Relaxed surfaces of FeAsPd2Zn (P4/nmm)

Miller indices refer to the conventional cell with roughly a = 4.0 Å, c = 9.3 Å. A slab's termination, or an adsorbate's site, needn't be the most stable one. Unless it was free, the lattice is the bulk crystal's, which may come from another functional.

A (001) slab (16 As, 16 Fe, 32 Pd and 16 Zn atoms), relaxed in r2SCAN with the first 32 atoms held:
80
Lattice="5.8526 0 0 0 11.5798 0 0 0 30.671" pbc="T T F"
Zn 4.389 0 12.897
Zn 1.463 2.895 12.881
Zn 4.389 5.79 12.897
Zn 1.463 8.685 12.881
Zn 1.463 0 12.962
Zn 4.389 2.895 12.979
Zn 1.463 5.79 12.962
Zn 4.389 8.685 12.979
Pd 0.008 1.449 14.529
Pd 2.918 1.449 14.529
Pd 0.008 4.341 14.529
Pd 2.918 4.341 14.529
Pd 0.008 7.239 14.529
Pd 2.918 7.239 14.529
Pd 0.008 10.131 14.529
Pd 2.918 10.131 14.529
As 4.389 0 16.142
As 4.389 5.79 16.142
As 1.463 2.895 16.168
As 1.463 8.685 16.168
Fe 0 1.417 17.431
Fe 2.926 1.417 17.431
Fe 0 4.373 17.431
Fe 2.926 4.373 17.431
Fe 0 7.207 17.431
Fe 2.926 7.207 17.431
Fe 0 10.163 17.431
Fe 2.926 10.163 17.431
As 1.463 0 18.719
As 4.389 2.895 18.693
As 1.463 5.79 18.719
As 4.389 8.685 18.693
As 1.463 2.895 7.142
As 1.463 8.685 7.142
As 4.389 0 7.193
As 4.389 5.79 7.193
Fe 0.003 1.454 8.43
Fe 2.924 1.454 8.43
Fe 0.003 4.336 8.43
Fe 2.924 4.336 8.43
Fe 0.003 7.244 8.43
Fe 2.924 7.244 8.43
Fe 0.003 10.126 8.43
Fe 2.924 10.126 8.43
As 1.463 0 9.693
As 4.389 2.895 9.714
As 1.463 5.79 9.693
As 4.389 8.685 9.714
Pd 2.927 1.448 11.336
Pd 5.851 1.448 11.336
Pd 2.927 4.342 11.336
Pd 5.851 4.342 11.336
Pd 2.927 7.238 11.336
Pd 5.851 7.238 11.336
Pd 2.927 10.132 11.336
Pd 5.851 10.132 11.336
Pd 2.933 1.449 20.289
Pd 5.846 1.449 20.289
Pd 2.933 4.341 20.289
Pd 5.846 4.341 20.289
Pd 2.933 7.239 20.289
Pd 5.846 7.239 20.289
Pd 2.933 10.13 20.289
Pd 5.846 10.13 20.289
Zn 4.389 0 21.94
Zn 1.463 2.895 21.934
Zn 4.389 5.79 21.94
Zn 1.463 8.685 21.934
Zn 1.463 0 21.982
Zn 4.389 2.895 21.99
Zn 1.463 5.79 21.982
Zn 4.389 8.685 21.99
Pd 0.002 1.447 23.447
Pd 2.925 1.447 23.447
Pd 0.002 4.343 23.447
Pd 2.925 4.343 23.447
Pd 0.002 7.237 23.447
Pd 2.925 7.237 23.447
Pd 0.002 10.133 23.447
Pd 2.925 10.133 23.447
